Relaxed structures: amorphous Hf52La25Nb23 oxide

A learned potential made each cell by melting and quenching, and DFT then relaxed it at 0 K.

A cell of the glass, with its volume free (Hf17La8Nb8O66), relaxed in r2SCAN+rVV10:
99
Lattice="11.1635 0 0 0 11.1635 0 0 0 11.1635" pbc="T T T"
O 8.979 4.55 0.432
O 6.565 2.73 0.455
O 2.716 9.686 0.502
O 10.645 10.525 0.506
Nb 4.04 8.017 0.573
Hf 2.336 5.021 0.659
La 9.98 6.627 0.749
O 5.628 8.731 0.893
O 2.22 1.038 1.181
La 4.596 2.064 1.739
O 10.556 2.682 1.651
O 3.82 6.311 1.84
O 1.074 6.21 1.857
O 2.459 3.643 2.186
O 6.789 5.443 2.299
Hf 1.038 2.148 2.53
La 8.208 3.645 2.487
O 9.607 8.345 2.481
O 1.074 8.991 2.468
Hf 2.593 10.5 2.49
O 4.53 11.025 2.489
O 3.609 8.62 2.635
Nb 10.51 9.951 2.78
O 9.304 0.34 2.916
O 0.802 0.262 3.122
O 6.773 1.81 3.085
Hf 2.144 7.265 3.124
O 4.738 3.828 3.428
Hf 5.265 5.833 3.366
O 9.708 5.171 3.612
O 7.062 10.198 3.554
O 2.941 1.742 3.757
Nb 7.837 0.664 4.035
Hf 5.185 9.733 3.961
O 5.567 7.691 4.136
O 1.018 3.394 4.216
Nb 3.02 3.818 4.237
O 3.032 5.692 4.266
O 10.673 9.686 4.62
O 2.95 10.232 4.585
O 8.911 2.608 4.728
La 9.892 7.295 4.908
O 1.341 7.726 4.86
Hf 10.443 3.903 5.007
O 5.187 0.427 5.074
O 5.716 5.456 5.474
Hf 3.337 0.975 5.594
Hf 1.378 9.485 5.81
O 7.862 0.213 5.935
O 3.551 3.105 5.912
O 5.829 9.46 5.979
Hf 6.217 7.443 6.105
O 10.624 5.459 6.195
O 8.095 7.497 6.198
O 1.506 0.426 6.434
O 6.332 2.274 6.453
O 10.99 2.771 6.715
Nb 6.17 0.156 6.886
Hf 5.633 4.018 6.987
O 11.065 8.523 6.965
O 2.842 9.368 7.154
La 8.614 2.482 7.417
O 4.227 0.851 7.493
O 7.275 4.563 7.835
Hf 0.692 1.488 7.965
O 2.424 6.72 7.964
O 5.487 7.208 7.957
O 10.091 0.54 8.213
La 0.649 5.05 8.168
O 7.302 0.793 8.41
O 4.261 4.695 8.44
O 5.64 10.145 8.379
O 1.956 3.033 8.454
Hf 3.648 10.242 8.655
Nb 10.813 8.602 8.786
O 9.987 3.872 8.927
Nb 3.936 6.553 8.931
O 5.72 2.777 9.023
O 2.436 0.655 9.328
Hf 3.704 2.491 9.341
O 9.195 9.361 9.35
O 1.032 9.674 9.387
O 10.921 6.975 9.585
O 4.055 8.607 9.782
La 6.785 8.638 9.961
Hf 9.42 0.14 10.107
O 0.113 1.437 10.209
Nb 6.58 1.412 10.232
O 8.638 2.019 10.244
La 6.976 4.972 10.254
O 4.752 0.941 10.538
O 2.794 6.565 10.611
O 5.285 6.581 10.602
O 8.146 6.933 10.577
Hf 10.301 3.239 10.776
O 0.692 4.539 10.822
O 7.477 10.931 10.807
Hf 1.333 11.04 10.911
O 3.545 3.543 10.976

A cell of the glass, with its volume free (Hf18La9Nb7O67), relaxed in r2SCAN+rVV10:
101
Lattice="11.0698 0 0 0 11.0698 0 0 0 11.0698" pbc="T T T"
O 8.664 2.453 0.145
O 0.82 10.989 0.311
O 2.576 5.83 0.436
O 7.059 7.218 0.362
O 4.62 8.722 0.363
Hf 4.563 2.329 0.743
Hf 0.575 6.486 0.721
Hf 6.49 9.152 0.725
O 3.475 0.627 0.799
O 9.713 6.698 0.885
O 6.841 0.112 1.186
O 1.344 2.392 1.355
O 0.603 8.519 1.537
O 7.98 4.936 1.568
O 8.487 8.986 1.588
Nb 1.808 0.573 1.806
O 6.278 2.774 1.799
O 5.023 5.767 1.815
Hf 8.412 3.047 2.105
O 3.845 3.6 2.139
Hf 8.161 6.977 2.143
O 10.29 3.457 2.525
Hf 3.052 5.433 2.473
O 1.035 6.263 2.744
O 6.274 8.92 2.833
O 2.418 10.079 2.808
O 0.18 0.703 3.033
O 3.245 7.507 2.962
Hf 5.725 4.276 3.084
Nb 1.605 8.425 3.073
Hf 7.074 10.788 3.153
O 8.394 1.308 3.321
Hf 0.844 2.788 3.418
O 2.631 1.559 3.491
O 6.885 6.093 3.633
O 9.318 6.955 3.901
O 1.936 4.372 4.03
O 5.514 0.422 4.134
O 7.553 3.786 4.118
O 4.283 5.363 4.128
O 8.612 9.967 4.271
La 5.136 7.569 4.439
Hf 9.907 0.557 4.549
O 0.493 8.189 4.534
O 4.841 3.017 4.67
Nb 3.799 1.081 5.047
Nb 8.239 5.496 5.038
Hf 0.585 6.025 4.991
O 9.977 4.794 5.14
O 0.061 2.199 5.205
Hf 9.362 8.471 5.471
O 2.622 10.789 5.586
Hf 3.469 4.345 5.708
O 2.44 6.455 5.718
O 7.706 7.223 5.811
O 10.639 10.265 5.917
La 6.805 2.226 6.078
O 8.902 1.24 6.157
O 2.826 2.372 6.188
O 1.262 4.439 6.418
O 4.732 5.947 6.464
O 10.537 7.045 6.472
O 4.505 8.469 6.488
O 4.976 0.796 6.641
O 7.47 4.669 6.696
Nb 0.294 2.971 7.089
O 8.411 9.43 7.073
Hf 1.378 10.413 7.138
O 4.998 3.575 7.237
O 1.857 8.496 7.384
Nb 3.374 7.158 7.465
Hf 9.362 0.017 7.743
O 0.211 1.064 7.734
Nb 6 5.181 7.868
La 6.237 9.229 7.885
O 10.01 3.497 8.168
O 7.472 0.822 8.263
Hf 0.14 7.551 8.315
O 1.642 6.182 8.388
O 6.346 6.947 8.436
O 10.859 9.595 8.441
La 3.875 1.881 8.465
O 2.621 10.964 8.631
O 1.58 3.049 8.718
O 3.924 5.508 8.707
O 3.948 8.123 9.003
O 9.526 7.176 9.295
O 6.489 4.569 9.568
Hf 2.185 4.733 9.694
O 9.477 0.345 9.843
O 7.216 9.87 10.038
O 5.596 1.599 10.186
La 8.701 5.288 10.232
Hf 7.466 0.89 10.3
O 0.89 7.845 10.297
La 10.989 2.084 10.409
O 3.601 3.418 10.44
La 2.693 9.498 10.423
O 0.277 4.799 10.605
La 4.975 6.424 10.712
La 9.909 9.213 10.861

A cell of the glass, with its volume free (Hf17La8Nb8O66), relaxed in r2SCAN+rVV10:
99
Lattice="11.022 0 0 0 11.022 0 0 0 11.022" pbc="T T T"
O 3.017 0.145 0.067
La 4.063 3.14 0.168
La 3.392 7.421 0.542
O 6.815 4.745 0.582
O 1.522 3.484 0.779
O 10.207 5.645 0.774
O 5.693 6.971 0.887
O 0.265 0.845 1.005
O 10.53 9.078 1.068
O 5.947 2.038 1.156
Nb 7.529 2.87 1.199
O 4.676 9.518 1.153
Hf 6.697 8.731 1.381
Hf 9.353 10.865 1.425
O 1.509 5.947 1.88
Nb 3.292 10.758 1.942
Nb 0.939 2.244 2.027
O 4.389 4.845 1.972
O 8.566 1.566 2.076
O 2.918 1.626 2.175
Nb 6.166 5.585 2.221
O 1.986 9.524 2.413
O 8.02 9.774 2.443
O 10.605 3.434 2.632
O 7.349 4.05 2.836
Hf 10.611 5.516 2.781
O 7.131 7.142 2.824
O 3.857 7.238 2.903
O 9.92 7.312 3.096
O 10.443 10.845 3.226
Hf 2.968 5.515 3.319
Hf 0.027 8.902 3.334
O 4.354 10.834 3.495
O 1.386 2.305 3.911
O 1.089 5.163 4.242
O 3.805 3.957 4.343
O 9.568 4.912 4.567
O 5.936 5.479 4.59
La 3.714 8.763 4.631
O 1.218 8.015 4.724
Hf 9.186 0.168 4.845
La 3.603 1.715 4.776
O 9.497 2.142 4.864
Hf 0.02 3.393 4.933
O 9.688 9.1 5.02
La 7.848 7.362 5.068
O 2.074 10.76 5.205
La 7.693 3.576 5.28
O 3.187 6.285 5.262
O 6.107 8.879 5.256
O 7.356 0.388 5.361
Nb 4.633 4.959 5.938
Hf 1.24 6.42 5.984
O 0.79 2.117 6.319
O 5.704 3.498 6.542
O 10.234 0.009 6.567
O 5.013 0.902 6.619
O 0.452 4.603 6.699
Hf 6.239 10.309 6.667
Nb 1.268 0.252 6.757
O 7.935 5.601 6.839
O 10.44 7.028 6.796
O 3.181 3.701 6.894
O 4.128 9.189 6.894
Hf 10.1 8.998 7.145
O 4.949 6.355 7.193
O 8.087 9.077 7.313
O 9.139 3.289 7.649
O 2.65 1.087 7.651
Hf 9.67 5.26 7.738
O 2.224 6.976 7.66
O 0.965 9.664 7.771
Hf 4.507 2.417 8.027
Hf 1.398 3.079 8.049
Nb 3.785 7.864 8.149
O 7.82 0.52 8.285
O 5.936 9.597 8.655
O 0.201 1.464 8.858
Hf 9.173 1.783 8.998
O 5.376 3.817 9.238
O 9.894 8.871 9.219
O 2.851 2.893 9.325
O 0.333 4.428 9.262
La 6.546 5.699 9.298
O 9.067 6.161 9.379
Hf 7.928 9.819 9.388
O 4.966 1.218 9.568
O 4.777 7.154 9.589
O 3.183 9.105 9.587
La 0.879 10.408 10.109
Hf 4.818 10.428 10.152
O 9.305 0.075 10.401
O 0.868 7.133 10.432
O 8.439 2.808 10.532
O 2.862 5.352 10.573
Nb 1.057 5.256 10.82
Hf 9.858 7.453 10.802
O 7.957 8.166 10.92
O 6.705 10.322 10.993

A cell of the glass, with its volume free (Hf17La8Nb8O66), relaxed in r2SCAN+rVV10:
99
Lattice="10.8735 0 0 0 10.8735 0 0 0 10.8735" pbc="T T T"
Nb 0.54 0.063 0.034
O 9.741 7.675 0.067
La 7.267 1.333 0.326
O 4.987 2.006 0.336
O 2.942 3.502 0.267
O 5.038 4.874 0.334
Hf 8.157 6.426 0.337
O 4.586 7.964 0.378
La 1.088 6.399 0.469
O 2.426 0.562 0.712
O 1.722 8.959 0.723
Nb 9.996 3.472 0.821
Hf 3.615 9.7 0.869
O 7.384 8.243 0.969
O 5.744 10.176 1.222
O 9.681 5.26 1.251
Nb 4.381 3.377 1.621
Hf 4.977 6.444 1.633
O 0.102 10.611 1.926
O 8.403 2.826 2.023
O 7.036 5.769 1.988
O 0.091 2.497 2.166
O 8.154 0.025 2.323
O 1.449 4.807 2.501
O 3.206 7.238 2.51
Nb 7.087 9.442 2.493
O 0.571 7.376 2.664
O 3.262 2.405 2.792
O 5.854 2.603 2.785
Hf 1.243 9.206 2.83
O 4.365 4.892 2.893
O 3.391 9.885 2.917
O 5.784 7.641 3.061
Hf 1.469 3.001 3.538
Nb 7.436 3.403 3.567
O 8.325 8.308 3.649
Hf 1.841 6.234 3.805
O 8.732 4.85 3.905
La 9.883 0.879 3.958
Hf 7.369 6.516 4.002
O 5.97 9.966 4.054
Hf 4.193 8.362 4.193
O 1.601 1.059 4.34
O 10.756 9.588 4.435
La 4.199 0.928 4.51
O 6.32 4.852 4.707
O 2.109 8.603 4.67
O 7.932 2.185 4.77
O 10.789 3.188 4.95
O 2.483 4.163 4.984
O 3.533 6.598 5.037
O 0.446 6.309 5.281
Hf 4.385 4.763 5.368
O 6.254 7.529 5.551
Hf 9.515 8.437 5.588
Hf 9.931 4.889 5.654
O 8.67 6.595 5.684
O 4.318 9.447 5.84
O 8.372 10.089 5.829
O 4.918 2.864 5.931
Hf 6.449 9.485 6.096
Hf 1.399 10.017 6.08
O 10.868 0.503 6.482
O 5.725 0.458 6.575
O 2.847 0.582 6.59
La 1.313 2.437 7.032
O 0.072 8.619 6.976
O 8.507 4.377 7.123
O 4.296 5.491 7.286
La 2.125 6.804 7.334
O 0.199 4.704 7.445
Nb 5.834 2.278 7.599
La 6.964 6.237 7.614
O 8.543 8.3 7.734
O 2.482 9.1 7.651
Hf 4.086 10.28 7.801
O 5.774 8.97 8.016
La 9.148 0.228 8.07
O 10.115 2.366 8.229
O 7.443 1.767 8.28
O 5.852 3.931 8.531
O 4.572 1.347 8.624
O 2.904 3.27 8.604
Nb 9.639 4.072 8.687
O 0.568 6.968 9.025
Nb 9.938 7.95 9.052
O 8.951 6.012 9.223
O 1.474 0.934 9.328
Hf 4.044 4.707 9.348
O 2.881 6.211 9.596
O 10.543 9.741 9.608
O 6.644 6.933 9.829
O 4.265 10.117 9.86
O 7.534 10.33 9.893
Hf 3.16 1.781 10.084
Hf 6.133 8.929 10.127
O 0.19 4.1 10.238
O 8.549 3.495 10.31
O 10.025 1.294 10.843

A cell of the glass, with its volume free (Hf18La9Nb7O67), relaxed in r2SCAN+rVV10:
101
Lattice="11.2369 0 0 0 11.2369 0 0 0 11.2369" pbc="T T T"
O 5.56 10.823 0.1
O 0.486 8.073 0.16
Nb 1.023 1.278 0.508
O 2.72 2.228 0.566
Hf 6.212 3.541 0.722
O 4.364 4.434 0.719
O 1.057 10.633 0.83
O 10.422 1.708 0.943
Hf 2.221 8.93 0.869
La 9.951 9.424 0.995
O 7.531 9.789 0.997
O 8.311 3.711 1.092
O 2.883 6.884 1.223
O 7.686 1.156 1.539
Hf 4.912 6.265 1.496
Nb 5.745 9.699 1.775
O 6.611 5.244 1.881
O 3.766 9.852 2.036
O 5.449 2.345 2.204
O 5.805 7.952 2.436
O 1.088 1.639 2.51
O 10.011 5.613 2.538
O 1.597 8.562 2.786
O 10.191 10.81 2.815
La 3.228 2.707 2.904
O 9.352 8.365 2.94
Hf 8.392 4.584 2.971
O 1.86 4.56 3.153
Nb 10.469 1.34 3.314
O 4.212 5.788 3.333
Hf 2.307 6.584 3.272
O 6.209 10.693 3.253
O 9.873 3.144 3.422
Hf 6.756 1.475 3.515
Hf 2.807 9.771 4.041
O 8.552 0.973 4.091
Hf 9.94 6.855 4.094
O 3.043 0.65 4.192
O 7.055 3.429 4.196
O 7.946 6.203 4.151
La 8.398 9.841 4.468
O 0.72 6.547 4.586
O 3.246 7.812 4.648
La 5.82 6.798 4.771
O 0.019 1.261 5.022
La 0.541 3.989 5.017
O 5.783 1.35 5.313
O 1.269 9.754 5.338
O 9.915 5.141 5.506
O 4.142 10.108 5.546
O 9.681 8.151 5.676
O 6.534 8.804 5.726
O 3.823 2.942 5.855
Hf 3.805 0.868 6.042
Hf 6.16 3.252 6.04
O 5.29 5.074 6.32
O 9.425 10.858 6.417
Hf 0.235 10.974 6.506
O 2.346 5.192 6.588
La 1.547 7.607 6.606
O 1.915 0.914 7.057
O 7.887 3.543 7.085
Hf 5.253 9.402 7.121
O 11.174 3.533 7.438
Nb 3.757 4.387 7.435
Hf 9.521 4.812 7.428
O 3.542 8.342 7.548
Hf 9.507 8.093 7.624
O 8.266 6.454 7.675
O 0.001 9.244 7.73
O 4.695 11.234 7.789
O 5.429 2.98 7.956
O 10.879 6.461 8.04
O 7.396 0.957 8.214
O 8.113 9.434 8.162
O 10.659 0.791 8.256
Nb 8.879 11.169 8.306
Hf 0.961 2.111 8.488
O 5.755 8.119 8.635
O 2.744 3.177 8.688
O 4.037 5.542 8.922
Hf 7.225 3 9.001
O 9.009 4.284 9.379
Hf 3.921 7.634 9.429
O 1.891 6.819 9.521
La 7.247 6.723 9.774
La 3.981 0.617 9.898
O 1.692 0.722 9.914
O 9.521 7.698 9.939
Nb 0.017 6.832 10.021
O 6.53 4.494 10.17
O 8.552 1.985 10.263
O 8.913 10.758 10.287
O 0.493 2.863 10.373
O 3.302 9.276 10.428
O 6.087 1.919 10.565
La 2.433 4.517 10.695
O 11.118 5.25 10.933
Hf 9.8 3.381 11.044
O 5.244 7.219 10.989
Nb 7.409 0.424 11.178

A cell of the glass, with its volume free (Hf17La8Nb8O66), relaxed in r2SCAN+rVV10:
99
Lattice="11.2212 0 0 0 11.2212 0 0 0 11.2212" pbc="T T T"
Hf 7.763 10.534 0.039
Hf 8.852 2.263 0.073
O 6.76 1.29 0.199
O 0.281 6.687 0.303
Nb 4.822 1.423 0.43
O 3.338 5.16 0.506
O 2.838 2.103 0.942
Hf 4.456 9.4 0.913
O 2.432 9.763 0.961
Nb 1.314 8.112 1.083
O 9.121 0.207 1.223
O 5.133 3.201 1.187
La 1.119 0.569 1.325
O 6.481 9.847 1.391
O 4.542 0.257 1.87
Hf 3.215 3.789 1.878
O 6.375 5.727 1.891
O 8.843 2.688 2.036
O 2.598 7.315 2.186
O 0.093 8.545 2.499
La 6.798 3.388 2.886
O 1.554 4.186 3.006
O 4.616 8.959 2.962
Hf 9.14 0.956 3.131
O 8.12 7.874 3.219
O 7.123 0.962 3.306
O 11.186 1.367 3.33
O 1.63 10.605 3.419
Hf 5.831 10.664 3.426
Nb 6.897 6.483 3.59
O 3.824 3.403 3.868
O 9.597 10.269 3.942
Hf 3.55 7.528 4.036
O 7.863 5.058 4.091
Nb 0.285 9.55 4.076
O 5.013 6.192 4.174
O 4.623 0.4 4.733
Nb 2.081 4.084 4.781
O 1.842 8.539 4.865
O 6.837 9.875 4.943
O 9.419 1.934 4.963
Hf 8.603 8.725 4.968
O 2.055 1.942 5.147
O 6.144 3.177 5.148
O 2.506 5.901 5.089
Nb 0.124 1.613 5.281
O 10.516 8.251 5.353
O 6.996 7.284 5.508
Hf 4.516 2.203 5.626
O 0.351 3.749 5.616
O 4.347 8.43 5.678
O 0.399 11.017 5.691
La 2.858 10.555 5.934
La 7.897 2.671 6.626
O 3.416 3.699 6.551
Hf 6.13 8.769 6.621
La 1.045 7.37 6.766
La 4.922 5.61 7.002
O 8.184 8.969 7.038
O 8.238 0.533 7.108
O 9.143 4.656 7.301
O 3.43 1.118 7.433
O 5.747 1.93 7.361
O 10.969 1.949 7.355
O 1.208 5.296 7.608
Hf 10.975 4.024 7.726
O 4.807 9.998 7.716
O 2.262 9.361 7.954
O 3.161 6.856 8.096
O 5.644 7.543 8.154
Hf 8.733 10.401 8.329
O 6.778 4.805 8.45
Hf 3.106 2.878 8.455
O 10.762 10.793 8.458
Hf 5.253 0.477 8.65
O 10.986 8.131 8.702
Hf 3.942 8.414 8.948
O 1.224 3.079 9.109
O 3.973 4.541 9.071
Nb 10.969 1.37 9.328
O 9.6 3.069 9.269
Nb 8.487 4.857 9.263
O 6.922 10.767 9.317
O 10.421 5.552 9.374
Hf 0.95 9.663 9.466
O 4.36 1.966 9.82
O 9.134 0.692 9.913
La 1.856 5.673 9.893
O 1.294 0.414 10.009
O 8.18 6.483 10.206
O 8.72 9.124 10.226
Hf 9.996 7.487 10.297
O 2.204 8.095 10.277
O 4.55 10.809 10.57
O 4.792 7.929 10.814
O 7.762 3.927 10.855
La 5.649 5.512 10.889
O 10.89 2.029 11.218
O 11.174 9.219 11.173
